Relaxed structures from a DFT study of these cases:
- RuO4 adsorbed on a full inhibitor layer of butanoic acid (bound by nPrCOOH + OH* → C4H7O2* + H2O; 3.4 per nm²) on amorphous SiO2 with 4.1 OH per nm²
- the reaction [C4H6O2]H* + RuO4 → [C4H6O2]ORuO2(OH)* at a full inhibitor layer of butanoic acid (bound by nPrCOOH + OH* → C4H7O2* + H2O; 3.4 per nm²) on amorphous SiO2 with 4.1 OH per nm²
- the reaction O-H* + RuO4 → O-RuO3(OH)* at a full inhibitor layer of butanoic acid (bound by nPrCOOH + OH* → C4H7O2* + H2O; 3.4 per nm²) on amorphous SiO2 with 4.1 OH per nm²
- RuO4 adsorbed on a full inhibitor layer of butanoic acid (bound by nPrCOOH + OH* → C4H7O2* + H2O; 3.4 per nm²), less one molecule per cell, on amorphous SiO2 with 4.1 OH per nm²
- the reaction [C4H6O2]H* + RuO4 → [C4H6O2]ORuO2(OH)* at a full inhibitor layer of butanoic acid (bound by nPrCOOH + OH* → C4H7O2* + H2O; 3.4 per nm²), less one molecule per cell, on amorphous SiO2 with 4.1 OH per nm²
- the reaction O-H* + RuO4 → O-RuO3(OH)* at a full inhibitor layer of butanoic acid (bound by nPrCOOH + OH* → C4H7O2* + H2O; 3.4 per nm²), less one molecule per cell, on amorphous SiO2 with 4.1 OH per nm²

They can include metastable forms and reference structures, such as a clean host or a free molecule. Learned potentials proposed many of the starting structures, and made any amorphous part.

A slab (C20H42O65Si29), relaxed in r2SCAN+rVV10 with the first 34 atoms held:
156
Lattice="12.0481 0 0 -0.1842 12.0409 0 0 0 30" pbc="T T F"
H 6.495 8.504 6
H 1.397 2.37 6.221
H 5.891 4.253 6.189
H 11.44 11.547 6.235
O 0.269 11.591 6.618
O 0.771 2.226 6.933
O 8.161 3.645 7.092
H 10.633 4.226 7.212
Si 6.606 3.958 7.436
Si 6.571 8.685 7.449
Si 0.771 0.764 7.654
O 7.192 10.182 7.744
H 2.94 4.14 7.884
Si 9.444 3.98 8.027
O 5.941 2.668 8.148
O 7.549 7.546 8.092
O 5.076 8.57 8.086
O 2.237 0.405 8.21
O 6.488 5.182 8.481
O 9.145 0.083 8.704
O 11.695 0.874 8.784
O 9.067 5.368 8.81
O 3.884 10.753 8.875
O 9.703 2.679 8.951
Si 7.654 6.183 8.968
Si 7.948 10.878 9.001
Si 3.326 0.06 9.346
Si 10.2 1.178 9.301
Si 4.285 9.267 9.312
O 8.806 9.659 9.647
O 2.968 8.441 9.835
O 6.863 11.426 10.101
O 5.329 9.28 10.562
O 2.308 11.819 10.685
Si 3.012 4.302 9.328
O 3.014 5.896 9.468
O 4.471 1.164 9.659
Si 5.356 2.517 9.659
O 4.379 3.748 9.991
O 1.8 3.595 10.14
O 7.314 6.447 10.521
Si 2.841 7.025 10.579
O 6.537 2.631 10.776
O 10.344 1.101 10.907
Si 9.193 9.475 11.217
O 1.396 6.778 11.283
O 10.673 10.012 11.494
O 11.738 3.289 11.553
O 4.122 7.043 11.589
O 9.05 3.185 11.74
Si 1.309 3.318 11.66
O 9.012 7.961 11.734
Si 7.107 11.487 11.713
Si 10.461 2.378 11.909
Si 4.972 8.404 11.927
Si 7.614 2.455 11.967
Si 7.668 7.08 11.956
Si 2 0.293 12.133
O 7.934 0.876 12.067
O 8.178 10.364 12.094
O 1.961 1.927 12.202
O 0.307 11.826 12.3
O 6.411 7.953 12.506
O 1.714 4.58 12.626
O 5.875 11.294 12.749
Si 1.191 6.119 12.763
Si 11.413 10.634 12.786
O 4.006 9.258 12.894
O 7.979 5.93 13.041
O 2.759 11.603 13.223
O 10.727 1.858 13.415
O 11.728 6.092 13.394
O 0.217 9.39 13.365
O 7.112 2.857 13.456
H 4.11 2.967 13.496
H 4.191 5.512 13.661
O 1.938 7.243 13.681
H 5.734 4.716 13.864
O 10.355 11.281 13.863
Si 3.366 10.295 13.964
C 4.756 4.855 14.326
Si 1.151 8.507 14.345
Si 10.241 0.731 14.45
Si 5.902 11.378 14.392
C 4.08 3.497 14.45
Si 8.508 5.749 14.549
H 3.038 3.597 14.745
O 9.176 4.272 14.679
O 6.168 0.869 14.848
O 8.722 1.093 14.841
Si 7.346 1.963 14.795
Si 11.268 6.551 14.89
O 9.685 6.836 14.891
O 2.278 9.514 14.894
O 7.194 10.486 14.897
O 4.531 10.777 14.957
O 1.027 0.396 15.2
H 4.581 2.878 15.196
H 9.795 4.165 15.41
O 0.091 7.831 15.394
O 5.974 7.739 15.52
O 1.575 5.179 15.606
O 7.292 5.92 15.608
C 6.056 6.546 15.596
C 4.939 5.562 15.686
H 9.453 9.706 15.77
O 10.996 0.825 15.926
O 11.441 5.34 16.04
H 4.027 6.081 15.978
C 0.235 0.418 16.107
O 7.182 2.901 16.109
C 7.526 10.453 16.212
C 0.647 4.888 16.317
H 8.282 8.515 16.252
H 5.196 4.813 16.439
C 8.654 9.516 16.495
H 2.24 2.643 17.019
H 2.048 10.863 17.029
O 6.95 11.126 17.034
C 6.792 2.548 17.38
C 0.323 12.031 17.515
H 2.613 0.422 17.606
H 8.377 1.171 17.611
H 11.966 3.333 17.555
C 0.73 4.07 17.567
H 2.871 4.169 17.562
H 11.115 8.74 17.57
H 11.684 11.2 17.721
O 5.68 2.776 17.762
C 2.096 3.428 17.768
C 1.763 11.613 17.769
C 9.147 9.592 17.93
H 9.893 7.561 18.032
H 9.505 10.608 18.13
H 0.179 0.791 18.188
C 7.906 1.967 18.197
C 10.247 8.579 18.215
H 8.667 2.754 18.292
H 0.486 4.751 18.393
H 8.302 9.438 18.606
C 2.279 2.873 19.171
C 1.944 11.057 19.174
H 3.252 2.391 19.268
H 10.581 8.636 19.252
H 1.309 10.181 19.333
H 2.977 10.754 19.343
H 6.707 0.679 19.398
H 1.51 2.138 19.423
C 7.462 1.454 19.555
H 9.1 0.064 19.826
H 2.223 3.671 19.916
H 1.684 11.797 19.935
H 6.972 2.262 20.105
C 8.629 0.895 20.355
H 9.394 1.657 20.528
H 8.302 0.527 21.328

A slab (C20H42O69RuSi29), relaxed in r2SCAN+rVV10 with the first 34 atoms held:
161
Lattice="12.0481 0 0 -0.1842 12.0409 0 0 0 27.5" pbc="T T F"
H 6.495 8.504 6
H 1.397 2.37 6.221
H 5.891 4.253 6.189
H 11.44 11.547 6.235
O 0.269 11.591 6.618
O 0.771 2.226 6.933
O 8.161 3.645 7.092
H 10.633 4.226 7.212
Si 6.606 3.958 7.436
Si 6.571 8.685 7.449
Si 0.771 0.764 7.654
O 7.192 10.182 7.743
H 2.94 4.14 7.884
Si 9.444 3.98 8.027
O 5.941 2.668 8.148
O 7.549 7.546 8.092
O 5.076 8.57 8.086
O 2.237 0.405 8.21
O 6.488 5.182 8.481
O 9.145 0.083 8.704
O 11.695 0.874 8.784
O 9.067 5.368 8.81
O 3.884 10.753 8.875
O 9.703 2.679 8.951
Si 7.654 6.183 8.968
Si 7.948 10.878 9
Si 3.326 0.06 9.347
Si 10.2 1.178 9.301
Si 4.285 9.267 9.312
O 8.806 9.659 9.647
O 2.968 8.441 9.835
O 6.863 11.426 10.101
O 5.329 9.28 10.562
O 2.308 11.819 10.685
Si 3.003 4.295 9.325
O 3.025 5.891 9.438
O 4.475 1.162 9.658
Si 5.356 2.518 9.668
O 4.366 3.742 9.991
O 1.784 3.609 10.145
O 7.315 6.412 10.534
Si 2.855 7.018 10.549
O 6.502 2.649 10.829
O 10.293 1.074 10.908
O 1.391 6.804 11.211
Si 9.197 9.464 11.215
O 11.691 3.249 11.509
O 10.687 9.967 11.49
O 4.127 7.027 11.563
Si 1.255 3.309 11.65
O 8.984 7.952 11.73
Si 7.096 11.467 11.713
O 9.016 3.172 11.759
Si 10.42 2.35 11.907
Si 4.951 8.401 11.918
Si 7.578 2.46 12.027
Si 7.651 7.062 11.966
Si 1.978 0.284 12.13
O 7.853 0.873 12.117
O 8.202 10.377 12.087
O 1.919 1.923 12.198
O 0.283 11.817 12.275
O 6.387 7.942 12.508
O 1.586 4.598 12.612
Si 1.106 6.154 12.664
O 5.862 11.185 12.721
O 3.941 9.244 12.846
Si 11.414 10.611 12.784
H 3.831 3.255 13.133
O 7.958 5.951 13.116
H 5.387 5.077 13.183
O 11.618 6.263 13.195
O 2.722 11.591 13.235
O 0.234 9.372 13.35
O 10.679 1.849 13.417
O 7.169 2.873 13.555
O 1.891 7.166 13.677
H 3.909 5.778 13.809
O 10.32 11.255 13.824
C 4.68 5.035 14.016
Si 3.328 10.262 13.954
C 4.073 3.644 14.121
Si 1.146 8.475 14.338
Si 10.231 0.692 14.444
Si 5.876 11.294 14.359
H 4.753 2.941 14.595
H 3.159 3.646 14.718
Si 8.307 6.211 14.682
Si 11.206 6.607 14.741
O 6.118 0.804 14.752
Si 7.314 1.863 14.832
O 9.674 7.084 14.762
O 8.707 1.032 14.852
O 2.28 9.454 14.895
O 7.186 10.442 14.898
O 4.506 10.723 14.935
O 0.695 11.961 15.234
C 5.399 5.431 15.308
O 7.131 7.158 15.33
C 5.784 6.881 15.356
O 0.089 7.788 15.374
O 5.002 7.786 15.438
H 6.27 4.786 15.455
O 8.567 4.877 15.562
O 11.413 5.226 15.584
H 9.475 9.928 15.72
O 11.001 0.849 15.894
C 0.213 0.397 16.12
O 0.715 3.54 16.099
H 9.812 3.477 16.133
H 4.736 5.254 16.155
H 2.58 6.194 16.208
C 7.501 10.503 16.218
H 3.11 0.725 16.311
O 7.173 2.607 16.269
C 0.368 4.661 16.335
H 8.551 8.737 16.58
C 8.779 9.807 16.554
O 6.794 11.086 17.006
O 5.105 2.877 17.111
O 9.81 3.483 17.107
H 2.927 4.783 17.199
C 2.428 5.756 17.201
C 6.227 2.499 17.271
H 11.429 9.786 17.334
C 3.145 0.559 17.388
C 0.929 5.522 17.429
H 1.706 10.844 17.43
H 0.394 6.469 17.497
O 9.431 6.523 17.462
H 4.066 0.014 17.605
C 0.621 0.531 17.552
Ru 8.759 4.986 17.587
H 0.704 1.607 17.745
O 7.084 5.121 17.681
H 9.5 11.356 17.847
H 3.206 1.539 17.864
C 9.38 10.268 17.874
C 1.735 11.844 17.875
H 4.095 6.817 18.082
C 10.719 9.595 18.143
H 11.829 0.185 18.158
H 2.558 7.661 18.223
H 10.604 8.511 18.216
H 6.897 0.837 18.313
C 3.027 6.674 18.253
H 0.787 4.977 18.368
C 6.798 1.91 18.523
H 7.823 2.27 18.65
H 8.676 10.06 18.684
H 1.791 11.705 18.958
O 9.166 4.473 19.148
H 11.167 9.948 19.073
H 2.893 6.265 19.258
H 5.346 4.207 19.387
H 4.944 1.767 19.587
C 5.949 2.159 19.761
C 5.871 3.63 20.149
H 6.875 4.053 20.272
H 6.377 1.58 20.584
H 5.343 3.766 21.094

A slab (C20H42O69RuSi29), relaxed in r2SCAN+rVV10 with the first 34 atoms held:
161
Lattice="12.0481 0 0 -0.1842 12.0409 0 0 0 27.5" pbc="T T F"
H 6.495 8.504 6
H 1.397 2.37 6.221
H 5.891 4.253 6.189
H 11.44 11.547 6.235
O 0.269 11.591 6.618
O 0.771 2.226 6.933
O 8.161 3.645 7.092
H 10.633 4.226 7.212
Si 6.606 3.958 7.436
Si 6.571 8.685 7.449
Si 0.771 0.764 7.654
O 7.192 10.182 7.743
H 2.94 4.14 7.884
Si 9.444 3.98 8.027
O 5.941 2.668 8.148
O 7.549 7.546 8.092
O 5.076 8.57 8.086
O 2.237 0.405 8.21
O 6.488 5.182 8.481
O 9.145 0.083 8.704
O 11.695 0.874 8.784
O 9.067 5.368 8.81
O 3.884 10.753 8.875
O 9.703 2.679 8.951
Si 7.654 6.183 8.968
Si 7.948 10.878 9
Si 3.326 0.06 9.347
Si 10.2 1.178 9.301
Si 4.285 9.267 9.312
O 8.806 9.659 9.647
O 2.968 8.441 9.835
O 6.863 11.426 10.101
O 5.329 9.28 10.562
O 2.308 11.819 10.685
Si 3.002 4.294 9.326
O 3.02 5.89 9.441
O 4.475 1.163 9.658
Si 5.356 2.519 9.668
O 4.367 3.743 9.991
O 1.785 3.605 10.146
O 7.315 6.412 10.534
Si 2.854 7.019 10.55
O 6.501 2.65 10.829
O 10.294 1.073 10.907
O 1.39 6.807 11.216
Si 9.197 9.464 11.215
O 11.691 3.249 11.511
O 10.688 9.966 11.491
O 4.127 7.027 11.562
Si 1.256 3.308 11.652
O 8.984 7.952 11.73
Si 7.097 11.467 11.712
O 9.017 3.172 11.756
Si 10.421 2.35 11.906
Si 4.952 8.401 11.917
Si 7.579 2.461 12.026
Si 7.651 7.062 11.966
Si 1.979 0.283 12.131
O 7.852 0.873 12.116
O 8.203 10.378 12.087
O 1.919 1.922 12.2
O 0.284 11.815 12.277
O 6.387 7.942 12.508
O 1.589 4.598 12.611
Si 1.108 6.153 12.668
O 5.862 11.184 12.721
O 3.942 9.243 12.847
Si 11.416 10.608 12.785
H 3.852 3.255 13.099
O 7.959 5.952 13.117
H 5.397 5.08 13.166
O 11.621 6.26 13.201
O 2.723 11.59 13.236
O 0.237 9.369 13.35
O 10.677 1.846 13.415
O 7.175 2.874 13.555
O 1.894 7.163 13.683
H 3.918 5.774 13.798
O 10.322 11.252 13.825
C 4.69 5.031 13.999
Si 3.329 10.262 13.955
C 4.085 3.638 14.092
Si 1.149 8.473 14.341
Si 10.231 0.69 14.442
Si 5.876 11.295 14.358
H 4.762 2.933 14.566
O 6.117 0.806 14.748
H 3.165 3.634 14.68
Si 8.307 6.217 14.683
Si 11.203 6.612 14.744
Si 7.316 1.861 14.83
O 9.673 7.093 14.76
O 8.706 1.026 14.85
O 2.282 9.453 14.897
O 7.184 10.444 14.9
O 4.507 10.723 14.935
O 0.693 11.949 15.245
C 5.41 5.419 15.293
O 7.128 7.16 15.329
H 6.286 4.78 15.432
C 5.784 6.872 15.355
O 0.091 7.789 15.377
O 4.994 7.769 15.447
O 8.568 4.884 15.565
O 11.393 5.239 15.602
H 9.471 9.92 15.718
O 11.001 0.852 15.892
O 0.7 3.523 15.995
C 0.211 0.399 16.124
H 9.808 3.481 16.145
H 4.752 5.228 16.14
H 2.635 6.117 16.233
C 7.502 10.511 16.219
H 3.103 0.726 16.31
O 7.18 2.602 16.269
C 0.368 4.635 16.291
H 8.543 8.744 16.595
C 8.778 9.812 16.557
O 6.799 11.102 17.005
O 5.105 2.873 17.093
O 9.808 3.496 17.118
H 2.924 4.631 17.131
C 2.466 5.623 17.196
C 6.227 2.501 17.264
H 11.43 9.786 17.324
C 3.141 0.569 17.389
C 0.96 5.441 17.41
H 0.46 6.406 17.503
O 9.406 6.548 17.456
H 1.698 10.858 17.455
H 4.061 0.022 17.607
C 0.618 0.55 17.554
Ru 8.757 5.002 17.589
H 0.704 1.628 17.735
O 7.08 5.117 17.682
H 9.511 11.371 17.83
H 3.208 1.552 17.856
C 9.387 10.284 17.869
C 1.73 11.863 17.887
H 4.18 6.555 18.133
C 10.724 9.608 18.139
H 11.824 0.213 18.164
H 10.605 8.525 18.226
H 6.899 0.852 18.323
H 0.788 4.875 18.332
C 3.108 6.442 18.304
H 2.679 7.446 18.349
C 6.791 1.925 18.525
H 7.814 2.293 18.658
H 8.686 10.088 18.685
H 1.786 11.739 18.972
H 11.178 9.97 19.063
O 9.174 4.502 19.15
H 2.968 5.967 19.278
H 5.33 4.222 19.364
H 4.929 1.78 19.573
C 5.931 2.176 19.755
C 5.844 3.649 20.136
H 6.845 4.074 20.274
H 6.353 1.602 20.583
H 5.3 3.786 21.072

A slab (C20H42O65Si29), relaxed in r2SCAN+rVV10 with the first 34 atoms held:
156
Lattice="12.0481 0 0 -0.1842 12.0409 0 0 0 30" pbc="T T F"
H 6.495 8.504 6
H 1.397 2.37 6.221
H 5.891 4.253 6.189
H 11.44 11.547 6.236
O 0.269 11.591 6.618
O 0.771 2.226 6.933
O 8.161 3.645 7.092
H 10.633 4.226 7.212
Si 6.606 3.958 7.436
Si 6.571 8.685 7.449
Si 0.771 0.764 7.654
O 7.192 10.182 7.744
H 2.94 4.14 7.884
Si 9.444 3.98 8.027
O 5.941 2.668 8.148
O 7.549 7.546 8.092
O 5.076 8.57 8.086
O 2.237 0.405 8.21
O 6.488 5.182 8.481
O 9.145 0.083 8.704
O 11.695 0.874 8.784
O 9.067 5.368 8.81
O 3.884 10.753 8.875
O 9.703 2.679 8.951
Si 7.654 6.183 8.968
Si 7.948 10.878 9.001
Si 3.326 0.06 9.346
Si 10.2 1.178 9.301
Si 4.285 9.267 9.312
O 8.806 9.659 9.647
O 2.968 8.441 9.835
O 6.863 11.426 10.101
O 5.329 9.28 10.562
O 2.308 11.819 10.685
Si 3.018 4.295 9.33
O 3.029 5.892 9.458
O 4.47 1.161 9.656
Si 5.359 2.511 9.656
O 4.383 3.742 9.992
O 1.807 3.599 10.156
O 7.302 6.458 10.513
Si 2.863 7.02 10.568
O 6.546 2.609 10.761
O 10.344 1.108 10.904
Si 9.175 9.476 11.226
O 1.416 6.783 11.268
O 10.643 10.029 11.532
O 11.737 3.288 11.556
O 4.134 7.034 11.585
Si 1.307 3.312 11.673
O 9.01 7.957 11.735
Si 7.095 11.495 11.713
O 9.036 3.185 11.755
Si 10.452 2.383 11.909
Si 4.988 8.39 11.925
Si 7.603 2.444 11.97
Si 7.679 7.055 11.956
Si 1.984 0.281 12.132
O 7.954 0.868 12.069
O 8.126 10.336 12.095
O 1.959 1.919 12.222
O 0.287 11.831 12.308
O 6.418 7.923 12.526
O 1.716 4.574 12.645
Si 1.185 6.115 12.728
O 5.845 11.358 12.742
Si 11.388 10.65 12.826
O 4.029 9.243 12.905
O 8.034 5.87 12.984
O 2.736 11.578 13.222
O 11.708 6.111 13.306
O 10.714 1.856 13.407
O 7.03 2.828 13.436
O 0.207 9.399 13.378
O 1.907 7.192 13.721
O 10.3 11.3 13.875
Si 3.348 10.273 13.961
Si 1.121 8.491 14.357
Si 5.873 11.403 14.386
Si 10.213 0.757 14.463
Si 8.519 5.656 14.504
O 9.104 4.166 14.679
Si 7.31 1.997 14.809
Si 11.282 6.49 14.833
O 7.156 10.468 14.833
O 6.158 0.866 14.92
O 8.697 1.14 14.874
O 9.695 6.728 14.887
O 2.286 9.463 14.891
O 4.511 10.775 14.952
H 2.332 2.33 15.106
O 0.911 0.007 15.241
O 7.181 6.046 15.39
O 0.042 7.803 15.376
H 9.57 3.963 15.518
H 4.727 6.754 15.463
H 9.371 9.535 15.499
O 11.702 5.214 15.773
O 11.038 0.975 15.881
H 8.21 8.324 15.914
C 0.304 0.684 16.035
H 3.736 2.852 16.037
C 2.667 2.643 16.098
O 7.048 3.012 16.052
C 7.487 10.248 16.133
H 4.659 5.15 16.17
H 2.158 3.58 16.345
C 8.618 9.279 16.25
C 4.642 6.215 16.41
H 2.48 6.302 16.459
C 7.168 6.091 16.745
H 2.913 0.649 16.879
C 11.237 4.812 16.986
O 6.883 10.758 17.044
C 2.384 1.568 17.142
O 10.473 3.88 17.053
C 3.329 6.57 17.093
C 0.894 1.272 17.283
C 5.845 6.532 17.294
H 3.263 7.641 17.305
H 10.957 10.395 17.282
C 6.833 2.801 17.392
O 8.156 5.839 17.394
H 7.439 0.805 17.538
H 5.923 7.617 17.455
H 0.317 2.16 17.551
C 9.213 9.171 17.644
H 8.745 1.965 17.693
H 9.781 8.239 17.701
H 11.671 6.644 17.909
H 9.566 11.299 17.895
C 7.714 1.759 18.005
O 5.999 3.453 17.954
H 3.227 6.033 18.04
C 10.111 10.356 17.975
H 0.712 0.538 18.079
H 2.768 1.886 18.115
H 0.822 5.418 18.149
C 11.785 5.578 18.143
H 5.749 6.075 18.28
H 8.405 9.09 18.375
H 10.509 10.285 18.989
H 10.066 5.325 19.384
C 7.592 1.67 19.518
C 11.15 5.231 19.477
H 11.352 4.181 19.708
H 8.052 0.733 19.843
H 6.534 1.61 19.784
H 7.809 3.792 19.901
H 9.316 2.883 19.992
C 8.25 2.848 20.224
H 11.46 7.176 20.38
C 11.674 6.126 20.59
H 0.708 6.026 20.706
H 8.141 2.773 21.307
H 11.211 5.877 21.546

A slab (C20H42O69RuSi29), relaxed in r2SCAN+rVV10 with the first 34 atoms held:
161
Lattice="12.0481 0 0 -0.1842 12.0409 0 0 0 27.5" pbc="T T F"
H 6.495 8.504 6
H 1.397 2.37 6.221
H 5.891 4.253 6.189
H 11.44 11.547 6.235
O 0.269 11.591 6.618
O 0.771 2.226 6.933
O 8.161 3.645 7.092
H 10.633 4.226 7.212
Si 6.606 3.958 7.436
Si 6.571 8.685 7.449
Si 0.771 0.764 7.654
O 7.192 10.182 7.743
H 2.94 4.14 7.884
Si 9.444 3.98 8.027
O 5.941 2.668 8.148
O 7.549 7.546 8.092
O 5.076 8.57 8.086
O 2.237 0.405 8.21
O 6.488 5.182 8.481
O 9.145 0.083 8.704
O 11.695 0.874 8.784
O 9.067 5.368 8.81
O 3.884 10.753 8.875
O 9.703 2.679 8.951
Si 7.654 6.183 8.968
Si 7.948 10.878 9
Si 3.326 0.06 9.347
Si 10.2 1.178 9.301
Si 4.285 9.267 9.312
O 8.806 9.659 9.647
O 2.968 8.441 9.835
O 6.863 11.426 10.101
O 5.329 9.28 10.562
O 2.308 11.819 10.685
Si 3.009 4.3 9.33
O 3.007 5.895 9.471
O 4.469 1.165 9.659
Si 5.355 2.518 9.657
O 4.377 3.748 9.987
O 1.801 3.598 10.152
O 7.308 6.461 10.515
Si 2.854 7.027 10.582
O 6.537 2.635 10.766
O 10.336 1.102 10.904
Si 9.19 9.482 11.221
O 1.412 6.799 11.297
O 11.733 3.286 11.548
O 10.668 10.02 11.511
O 4.133 7.038 11.59
Si 1.301 3.314 11.669
O 9.012 7.967 11.737
Si 7.1 11.494 11.712
O 9.037 3.186 11.753
Si 10.45 2.379 11.906
Si 4.985 8.397 11.927
Si 7.596 2.462 11.973
Si 7.681 7.065 11.957
Si 1.992 0.285 12.132
O 7.921 0.883 12.067
O 8.163 10.363 12.094
O 1.961 1.923 12.214
O 0.298 11.834 12.321
O 6.418 7.933 12.525
O 1.702 4.576 12.646
O 5.858 11.306 12.74
Si 1.175 6.119 12.753
Si 11.409 10.632 12.811
O 4.016 9.248 12.899
O 8.039 5.887 12.991
O 2.742 11.594 13.234
O 11.702 6.113 13.346
O 0.242 9.384 13.346
O 10.728 1.841 13.395
O 7.05 2.86 13.448
O 1.909 7.179 13.755
O 10.325 11.272 13.866
Si 3.351 10.278 13.966
Si 10.222 0.732 14.438
Si 1.129 8.494 14.365
Si 5.881 11.397 14.381
Si 8.514 5.672 14.514
O 9.106 4.186 14.69
O 6.131 0.882 14.846
O 8.694 1.091 14.807
Si 7.321 1.968 14.787
H 2.319 2.008 14.866
Si 11.267 6.519 14.869
O 9.676 6.754 14.917
O 2.291 9.469 14.896
O 7.148 10.479 14.889
O 4.521 10.767 14.955
H 1.242 3.341 15.343
O 7.154 6.04 15.382
O 0.025 7.845 15.381
O 0.741 11.972 15.382
H 3.002 3.499 15.515
H 9.557 3.971 15.536
H 4.643 6.034 15.469
C 2.163 2.807 15.589
H 9.366 9.452 15.56
O 11.686 5.274 15.842
O 11.035 0.967 15.855
C 0.289 0.679 16.084
O 7.207 2.873 16.134
H 8.074 8.431 16.082
C 7.621 10.458 16.169
C 8.609 9.348 16.345
C 4.56 5.889 16.549
H 2.399 5.993 16.565
H 4.582 4.81 16.729
C 7.098 6.064 16.736
H 3.195 7.547 16.857
C 2.102 2.227 16.989
C 11.18 4.846 17.032
O 7.245 11.233 17.01
O 10.452 3.883 17.051
C 3.249 6.473 17.056
H 5.737 7.617 17.068
H 2.992 1.62 17.164
C 5.766 6.532 17.24
H 11.104 10.23 17.229
C 0.824 1.403 17.284
C 6.615 2.564 17.326
O 5.414 2.465 17.402
O 8.054 5.768 17.415
H 0.053 2.075 17.659
C 9.235 9.26 17.727
H 9.675 8.264 17.834
O 2.055 3.36 17.873
H 9.869 11.329 17.865
H 11.514 6.686 17.991
C 10.295 10.328 17.96
H 1.035 0.662 18.061
H 3.143 6.324 18.134
H 8.103 1.448 18.22
C 11.635 5.62 18.221
H 8.385 3.171 18.274
H 0.673 5.475 18.284
H 5.743 6.375 18.319
C 7.614 2.411 18.424
H 8.449 9.336 18.483
H 4.206 2.07 18.719
H 10.731 10.243 18.957
H 9.858 5.409 19.389
H 5.697 4.139 19.51
C 10.931 5.237 19.512
O 3.745 2.018 19.585
Ru 2.39 3.295 19.724
H 11.059 4.166 19.686
C 7.032 2.456 19.828
H 6.241 1.709 19.927
H 7.289 4.589 20.123
C 6.498 3.837 20.187
O 3.142 4.724 20.199
O 0.999 2.623 20.385
H 7.821 2.17 20.527
H 11.337 7.104 20.54
C 11.471 6.03 20.692
H 0.492 5.85 20.836
H 6.088 3.853 21.198
H 10.961 5.758 21.616

A slab (C16H36O68RuSi29), relaxed in r2SCAN+rVV10 with the first 34 atoms held:
150
Lattice="12.0481 0 0 -0.1842 12.0409 0 0 0 27.5" pbc="T T F"
H 6.495 8.504 6
H 1.397 2.37 6.221
H 5.891 4.253 6.189
H 11.44 11.547 6.235
O 0.269 11.591 6.618
O 0.771 2.226 6.933
O 8.161 3.645 7.092
H 10.633 4.226 7.212
Si 6.606 3.958 7.436
Si 6.571 8.685 7.449
Si 0.771 0.764 7.654
O 7.192 10.182 7.743
H 2.94 4.14 7.884
Si 9.444 3.98 8.027
O 5.941 2.668 8.148
O 7.549 7.546 8.092
O 5.076 8.57 8.086
O 2.237 0.405 8.21
O 6.488 5.182 8.481
O 9.145 0.083 8.704
O 11.695 0.874 8.784
O 9.067 5.368 8.81
O 3.884 10.753 8.875
O 9.703 2.679 8.951
Si 7.654 6.183 8.968
Si 7.948 10.878 9
Si 3.326 0.06 9.347
Si 10.2 1.178 9.301
Si 4.285 9.267 9.312
O 8.806 9.659 9.647
O 2.968 8.441 9.835
O 6.863 11.426 10.101
O 5.329 9.28 10.562
O 2.308 11.819 10.685
Si 3.012 4.294 9.331
O 3.014 5.89 9.464
O 4.471 1.162 9.656
Si 5.359 2.513 9.659
O 4.38 3.744 9.989
O 1.803 3.596 10.156
O 7.3 6.455 10.515
Si 2.853 7.022 10.572
O 6.54 2.619 10.772
O 10.332 1.106 10.907
Si 9.193 9.477 11.217
O 1.402 6.795 11.271
O 11.722 3.288 11.539
O 10.671 10.003 11.509
O 4.13 7.032 11.584
Si 1.292 3.31 11.669
O 9.011 7.96 11.727
Si 7.102 11.484 11.715
O 9.026 3.178 11.787
Si 10.446 2.377 11.916
Si 7.672 7.077 11.947
Si 4.976 8.394 11.922
Si 7.586 2.443 11.993
Si 1.986 0.282 12.132
O 7.933 0.867 12.074
O 8.159 10.346 12.091
O 1.944 1.919 12.22
O 0.296 11.808 12.285
O 6.411 7.939 12.523
O 1.681 4.58 12.641
Si 1.156 6.122 12.728
Si 11.393 10.638 12.81
O 5.871 11.297 12.756
O 4.002 9.238 12.891
O 8.035 5.917 13.004
O 2.746 11.585 13.221
O 11.676 6.138 13.315
O 10.743 1.861 13.414
O 0.183 9.383 13.403
O 7.012 2.823 13.46
O 1.894 7.187 13.723
O 10.288 11.298 13.827
Si 3.348 10.275 13.958
Si 10.213 0.744 14.441
Si 1.122 8.487 14.367
Si 5.895 11.357 14.399
Si 8.496 5.758 14.529
O 8.707 1.157 14.83
Si 7.29 1.975 14.837
O 9.009 4.239 14.76
O 6.159 0.825 14.913
Si 11.293 6.49 14.864
O 9.704 6.769 14.945
O 2.282 9.468 14.89
O 7.211 10.508 14.903
O 4.521 10.743 14.948
O 0.701 12.039 15.13
O 7.149 6.2 15.387
H 4.609 6.491 15.368
O 0.068 7.788 15.412
H 9.644 4.086 15.471
H 9.276 9.158 15.479
H 2.938 1.48 15.728
O 11.714 5.165 15.735
O 11.014 0.865 15.895
C 0.265 0.486 16.043
C 7.437 9.945 16.125
O 7.037 2.828 16.183
H 4.463 4.972 16.239
H 7.545 3.63 16.348
C 8.899 9.701 16.35
H 9.393 10.678 16.318
C 4.484 6.059 16.364
H 2.336 6.239 16.351
C 6.984 5.954 16.704
C 3.124 1.516 16.804
O 6.55 9.674 16.89
H 4.19 1.347 16.957
C 3.177 6.538 16.978
C 11.949 4.938 17.075
H 3.164 7.627 17.072
H 2.88 2.521 17.154
C 5.684 6.448 17.237
H 2.346 11.512 17.165
O 7.84 5.363 17.336
H 5.755 7.541 17.292
C 0.792 0.71 17.424
O 9.711 3.037 17.363
O 0.604 4.025 17.393
C 2.293 0.47 17.541
O 8.382 0.606 17.649
H 10.26 8.651 17.596
H 0.52 1.726 17.725
H 10.196 5.942 17.693
H 8.608 8.082 17.733
C 9.221 8.985 17.652
H 11.671 6.875 17.834
C 11.246 5.877 18.003
H 3.021 6.106 17.969
H 0.222 0.041 18.082
H 5.581 6.064 18.253
Ru 9.029 1.935 18.449
H 2.552 0.477 18.603
C 9.029 9.852 18.89
H 9.684 10.729 18.854
H 8 10.199 18.969
O 7.837 2.694 19.355
O 10.237 1.389 19.489
C 11.352 5.485 19.467
H 10.977 4.465 19.589
H 0.356 5.455 19.76
H 9.271 9.298 19.798
H 9.517 6.47 20.066
H 10.962 7.462 20.268
C 10.571 6.445 20.352
H 10.628 6.153 21.401
